Relaxed surfaces of AlPt2Li (Fm-3m)

Miller indices refer to the conventional cell with roughly a = 6.0 Å. A slab's termination, or an adsorbate's site, needn't be the most stable one. Unless it was free, the lattice is the bulk crystal's, which may come from another functional.

A (110) slab (7 Al, 7 Li and 14 Pt atoms), relaxed in r2SCAN:
28
Lattice="4.2184 0 0 0 5.9657 0 0 0 26.8752" pbc="T T F"
Li 0 2.983 6.463
Al 0 0 7.089
Pt 2.109 1.429 7.212
Pt 2.109 4.537 7.212
Li 2.109 0 9.246
Pt 0 1.516 9.228
Al 2.109 2.983 9.183
Pt 0 4.45 9.228
Al 0 0 11.292
Pt 2.109 1.498 11.343
Li 0 2.983 11.327
Pt 2.109 4.468 11.343
Li 2.109 0 13.438
Pt 0 1.484 13.438
Al 2.109 2.983 13.438
Pt 0 4.481 13.438
Pt 2.109 1.498 15.532
Li 0 2.983 15.548
Pt 2.109 4.468 15.532
Al 0 0 15.583
Li 2.109 0 17.629
Pt 0 1.516 17.647
Pt 0 4.45 17.647
Al 2.109 2.983 17.692
Pt 2.109 1.429 19.663
Pt 2.109 4.537 19.663
Al 0 0 19.786
Li 0 2.983 20.412

A (331) slab (16 Al, 16 Li and 32 Pt atoms), relaxed in r2SCAN:
64
Lattice="4.2184 0 0 0 18.3876 0 0 0 25.169" pbc="T T F"
Li 0 2.824 6.954
Pt 2.109 1.234 7.705
Pt 0 10.399 7.684
Li 2.109 6.079 7.797
Al 2.109 9.07 7.838
Li 0 15.258 7.768
Al 0 18.244 7.799
Pt 0 7.642 8.235
Pt 2.109 16.859 8.23
Pt 0 4.806 8.875
Pt 2.109 13.987 8.913
Al 2.109 3.397 9.073
Al 0 12.557 9.059
Pt 0 1.949 9.5
Pt 2.109 11.152 9.485
Li 2.109 0.418 9.933
Li 0 9.619 9.911
Pt 2.109 8.161 10.235
Pt 0 17.36 10.217
Al 0 6.738 10.531
Al 2.109 15.925 10.524
Pt 2.109 5.304 10.869
Pt 0 14.49 10.862
Li 0 3.861 11.222
Li 2.109 13.047 11.226
Pt 2.109 2.418 11.549
Pt 0 11.611 11.551
Al 0 0.946 11.888
Al 2.109 10.154 11.877
Pt 0 8.701 12.261
Pt 2.109 17.884 12.259
Li 2.109 7.263 12.595
Li 0 16.448 12.574
Pt 0 5.827 12.91
Pt 2.109 15.009 12.908
Al 2.109 4.377 13.281
Al 0 13.557 13.292
Pt 0 2.904 13.62
Pt 2.109 12.099 13.618
Li 2.109 1.462 13.947
Li 0 10.663 13.943
Pt 0 0.019 14.3
Pt 2.109 9.22 14.307
Al 0 7.785 14.645
Al 2.109 16.973 14.638
Pt 0 15.549 14.934
Pt 2.109 6.351 14.952
Li 0 4.904 15.236
Li 2.109 14.091 15.258
Pt 2.109 3.374 15.669
Pt 0 12.558 15.684
Al 0 1.926 16.096
Al 2.109 11.153 16.11
Pt 2.109 0.517 16.294
Pt 0 9.723 16.256
Pt 0 6.851 16.939
Pt 2.109 16.069 16.934
Al 0 14.64 17.331
Al 2.109 5.466 17.37
Li 2.109 8.452 17.401
Li 0 17.631 17.372
Pt 0 4.088 17.464
Pt 2.109 13.311 17.485
Li 2.109 2.498 18.215

A (111) slab (10 Al, 10 Li and 20 Pt atoms), relaxed in r2SCAN:
40
Lattice="4.2184 0 0 0 7.3065 0 0 0 31.4415" pbc="T T F"
Li 0 2.408 6.973
Pt 2.109 1.22 8.216
Pt 0 4.835 8.225
Al 2.109 3.65 8.787
Al 0 7.279 8.763
Pt 0 2.414 9.707
Pt 2.109 6.089 9.677
Li 2.109 1.21 10.621
Li 0 4.859 10.613
Pt 2.109 3.64 11.433
Pt 0 7.304 11.419
Al 2.109 6.083 12.243
Al 0 2.427 12.269
Pt 2.109 1.209 13.162
Pt 0 4.871 13.154
Li 2.109 3.651 14
Li 0 7.302 13.993
Pt 0 2.435 14.862
Pt 2.109 6.086 14.855
Al 2.109 1.218 15.721
Al 0 4.871 15.721
Pt 0 0 16.579
Pt 2.109 3.655 16.586
Li 0 2.44 17.449
Li 2.109 6.091 17.441
Pt 2.109 1.226 18.28
Pt 0 4.871 18.288
Al 0 0.008 19.172
Al 2.109 3.659 19.199
Pt 0 2.438 20.022
Pt 2.109 6.102 20.008
Li 2.109 1.225 20.82
Li 0 4.883 20.828
Pt 0 0.021 21.734
Pt 2.109 3.653 21.764
Al 0 2.463 22.678
Al 2.109 6.092 22.655
Pt 2.109 1.216 23.226
Pt 0 4.907 23.217
Li 0 0.027 24.468

A (210) slab (16 Al, 16 Li and 32 Pt atoms), relaxed in r2SCAN:
64
Lattice="5.9657 0 0 0 13.3397 0 0 0 24.8918" pbc="T T F"
Li 2.983 4.05 6.827
Al 0 3.85 7.332
Li 2.983 13.117 7.535
Pt 1.531 2.058 7.853
Pt 4.435 2.058 7.853
Pt 1.56 8.997 7.903
Pt 4.406 8.997 7.903
Li 0 6.925 7.983
Al 0 0.116 8.399
Al 2.983 7.01 8.437
Pt 1.529 4.933 8.975
Pt 4.437 4.933 8.975
Pt 1.475 11.53 9.055
Pt 4.49 11.53 9.055
Al 2.983 2.845 9.743
Li 0 2.795 9.784
Al 0 9.5 9.762
Li 2.983 9.497 9.828
Pt 1.522 0.75 10.398
Pt 4.444 0.75 10.398
Pt 1.46 7.431 10.464
Pt 4.505 7.431 10.464
Al 0 5.379 11.045
Li 0 12.05 11.039
Al 2.983 12.029 11.025
Li 2.983 5.41 11.082
Pt 1.499 3.379 11.771
Pt 4.467 3.379 11.771
Pt 1.486 10.022 11.838
Pt 4.48 10.022 11.838
Al 0 1.334 12.404
Li 2.983 1.336 12.409
Li 0 8.001 12.483
Al 2.983 8.004 12.488
Pt 1.484 5.959 13.121
Pt 4.482 5.959 13.121
Pt 1.497 12.655 13.053
Pt 4.469 12.655 13.053
Li 0 3.928 13.81
Al 2.983 3.959 13.847
Al 0 10.649 13.867
Li 2.983 10.628 13.853
Pt 1.522 1.907 14.428
Pt 4.443 1.907 14.428
Pt 1.461 8.588 14.493
Pt 4.505 8.588 14.493
Al 0 6.493 15.149
Li 2.983 6.543 15.107
Li 0 13.18 15.064
Al 2.983 13.177 15.13
Pt 1.507 11.148 15.837
Pt 4.458 11.148 15.837
Pt 1.454 4.404 15.916
Pt 4.511 4.404 15.916
Al 0 2.328 16.454
Al 2.983 9.222 16.493
Li 2.983 2.413 16.909
Pt 1.423 0.341 16.989
Pt 4.543 0.341 16.989
Pt 1.452 7.28 17.039
Pt 4.514 7.28 17.039
Li 0 9.56 17.356
Al 2.983 5.488 17.56
Li 0 5.287 18.065
